Relaxed structures: Fm-3m Cu(110) on P42/mnm GeO2(110)

6 cells of Cu(110) on 3 of GeO2(110), with [1-1-1] along [1-10]; the film is strained by +0.6% and −1.3% in the plane and +0.7% along its normal. The learned potential PET-MAD placed the film on the substrate, for up to three pairs of terminations. DFT then relaxed up to 6 Å on each side of the interface, with the rest of the substrate held and the rest of the film rigid, and the same atoms of each slab alone.

The interface (Cu60Ge36O72), relaxed in r2SCAN+rVV10:
168
Lattice="0 6.2219 0 -8.6258 0 0 0 0 44.8" pbc="T T F"
O -5.753 0.003 6.934
O -2.878 0.003 6.934
O -0.003 0.003 6.934
O -7.189 1.957 8.032
O -4.314 1.957 8.032
O -1.438 1.957 8.032
O -7.19 4.259 8.023
O -4.315 4.259 8.023
O -1.44 4.259 8.023
Ge -7.191 6.22 8.008
Ge -4.315 6.22 8.008
Ge -1.44 6.22 8.008
Ge -5.752 3.109 8.318
Ge -2.877 3.109 8.318
Ge -0.002 3.109 8.318
O -5.75 6.217 9.374
O -2.875 6.217 9.374
O 0 6.217 9.374
O -5.751 3.111 10.115
O -2.876 3.111 10.115
O -0.001 3.111 10.115
Ge -5.751 6.221 11.246
Ge -2.876 6.221 11.246
Ge 0 6.221 11.246
O -7.189 1.223 11.299
O -4.313 1.223 11.299
O -1.438 1.223 11.299
O -7.188 4.997 11.304
O -4.313 4.997 11.304
O -1.438 4.997 11.304
Ge -7.188 3.11 11.354
Ge -4.313 3.11 11.354
Ge -1.438 3.11 11.354
O -5.751 3.111 12.511
O -2.875 3.111 12.511
O 0 3.111 12.511
O -5.751 0 13.202
O -2.875 0 13.202
O 0 0 13.202
Ge -7.188 0 14.412
Ge -4.313 0 14.412
Ge -1.438 0 14.412
O -7.188 1.901 14.412
O -4.313 1.901 14.412
O -1.438 1.901 14.412
Ge -5.751 3.111 14.412
Ge -2.875 3.111 14.412
Ge 0 3.111 14.412
O -7.188 4.321 14.412
O -4.313 4.321 14.412
O -1.438 4.321 14.412
O -5.751 0 15.622
O -2.875 0 15.622
O 0 0 15.622
O -5.751 3.111 16.313
O -2.875 3.111 16.313
O 0 3.111 16.313
Ge -5.751 0 17.523
Ge -2.875 0 17.523
Ge 0 0 17.523
O -7.188 1.21 17.523
O -4.313 1.21 17.523
O -1.438 1.21 17.523
Ge -7.188 3.111 17.523
Ge -4.313 3.111 17.523
Ge -1.438 3.111 17.523
O -7.188 5.012 17.523
O -4.313 5.012 17.523
O -1.438 5.012 17.523
O -5.751 3.111 18.733
O -2.875 3.111 18.733
O 0 3.111 18.733
O -5.751 0 19.424
O -2.875 0 19.424
O 0 0 19.424
Ge -4.313 -0.001 20.555
Ge -2.874 3.11 20.647
Ge -7.242 -0.001 20.662
Ge -1.384 0 20.663
O -7.178 1.906 20.659
O -4.314 1.899 20.653
O -1.445 1.906 20.651
Ge -8.625 3.112 20.668
Ge -5.751 3.11 20.654
O -7.177 4.315 20.656
O -4.314 4.322 20.654
O -1.446 4.316 20.652
O -2.895 0.001 21.817
O -5.732 6.219 21.812
O 0 6.221 21.847
O -5.736 3.107 22.605
O -2.895 3.115 22.577
O -0.003 3.11 22.579
Ge -2.853 0.014 23.599
Ge -5.783 6.211 23.591
Ge -7.198 3.074 23.831
Ge -1.452 3.119 23.805
O -7.135 1.176 23.902
O -4.32 1.173 23.911
O -1.503 1.195 23.937
Ge -4.311 3.128 23.86
O -7.123 4.999 23.932
O -1.487 5.042 23.919
O -4.319 5.066 23.904
Ge -0.01 6.205 24.505
O -2.879 3.149 25.029
O -0.035 3.074 25.014
O -5.747 3.099 25.079
Cu -5.312 2.014 26.721
Cu -0.823 2.103 26.662
Cu -2.468 4.114 26.695
Cu -6.644 4.174 26.706
Cu -8.143 6.219 26.79
Cu -3.883 6.182 26.788
Cu -3.095 2.031 27.909
Cu -0.231 4.146 27.939
Cu -1.694 6.205 27.873
Cu -7.404 2.072 28
Cu -4.554 4.118 27.989
Cu -5.999 6.208 27.953
Cu -5.246 2.048 29.193
Cu -0.959 2.041 29.154
Cu -6.707 4.142 29.195
Cu -2.378 4.134 29.163
Cu -8.152 6.204 29.227
Cu -3.823 6.2 29.228
Cu -7.418 2.053 30.481
Cu -3.097 2.062 30.459
Cu -4.542 4.128 30.476
Cu -0.238 4.115 30.466
Cu -5.982 6.204 30.489
Cu -1.669 6.199 30.465
Cu -0.95 2.049 31.7
Cu -5.258 2.055 31.712
Cu -6.704 4.125 31.709
Cu -2.387 4.125 31.705
Cu -8.142 6.194 31.717
Cu -3.819 6.205 31.716
Cu -7.419 2.051 32.977
Cu -3.106 2.051 32.977
Cu -4.543 4.125 32.977
Cu -0.231 4.125 32.977
Cu -5.981 6.199 32.977
Cu -1.668 6.199 32.977
Cu -5.263 2.05 34.221
Cu -0.95 2.05 34.221
Cu -6.7 4.124 34.221
Cu -2.387 4.124 34.221
Cu -8.138 6.198 34.221
Cu -3.825 6.198 34.221
Cu -7.419 2.051 35.464
Cu -3.106 2.051 35.464
Cu -4.543 4.125 35.464
Cu -0.231 4.125 35.464
Cu -5.981 6.199 35.464
Cu -1.668 6.199 35.464
Cu -5.264 2.047 36.759
Cu -0.951 2.047 36.759
Cu -6.702 4.121 36.759
Cu -2.389 4.121 36.759
Cu -8.139 6.195 36.759
Cu -3.826 6.195 36.759
Cu -7.421 2.046 37.905
Cu -3.109 2.046 37.905
Cu -4.546 4.12 37.905
Cu -0.233 4.12 37.905
Cu -5.984 6.194 37.905
Cu -1.671 6.194 37.905

The strained slab of Fm-3m Cu(110) alone (Cu60), relaxed in r2SCAN+rVV10:
60
Lattice="0 6.2219 0 -8.6258 0 0 0 0 25.6" pbc="T T F"
Cu -5.278 2.027 7.209
Cu -0.962 2.03 7.21
Cu -6.715 4.102 7.21
Cu -2.4 4.103 7.209
Cu -8.15 6.178 7.21
Cu -3.839 6.176 7.209
Cu -3.12 2.029 8.349
Cu -4.558 4.102 8.349
Cu -1.682 6.177 8.35
Cu -7.432 2.029 8.353
Cu -0.244 4.104 8.352
Cu -5.995 6.176 8.351
Cu -5.275 2.029 9.666
Cu -0.964 2.029 9.667
Cu -6.713 4.104 9.667
Cu -2.401 4.103 9.666
Cu -8.151 6.177 9.667
Cu -3.838 6.177 9.666
Cu -7.432 2.03 10.912
Cu -3.119 2.03 10.911
Cu -4.557 4.104 10.912
Cu -0.244 4.103 10.912
Cu -5.995 6.178 10.912
Cu -1.682 6.177 10.911
Cu -5.276 2.03 12.171
Cu -0.963 2.029 12.171
Cu -6.713 4.104 12.171
Cu -2.401 4.104 12.171
Cu -8.151 6.178 12.171
Cu -3.838 6.178 12.171
Cu -7.432 2.03 13.429
Cu -3.119 2.03 13.429
Cu -4.557 4.104 13.429
Cu -0.244 4.104 13.429
Cu -5.995 6.178 13.429
Cu -1.682 6.178 13.429
Cu -5.276 2.029 14.672
Cu -0.963 2.029 14.672
Cu -6.714 4.103 14.672
Cu -2.401 4.103 14.672
Cu -8.151 6.177 14.672
Cu -3.838 6.177 14.672
Cu -7.432 2.03 15.916
Cu -3.119 2.03 15.916
Cu -4.557 4.104 15.916
Cu -0.244 4.104 15.916
Cu -5.995 6.177 15.916
Cu -1.682 6.177 15.916
Cu -5.277 2.026 17.21
Cu -0.965 2.026 17.21
Cu -6.715 4.099 17.21
Cu -2.402 4.099 17.21
Cu -8.153 6.173 17.21
Cu -3.84 6.173 17.21
Cu -7.435 2.025 18.356
Cu -3.122 2.025 18.356
Cu -4.56 4.099 18.356
Cu -0.247 4.099 18.356
Cu -5.997 6.173 18.356
Cu -1.685 6.173 18.356
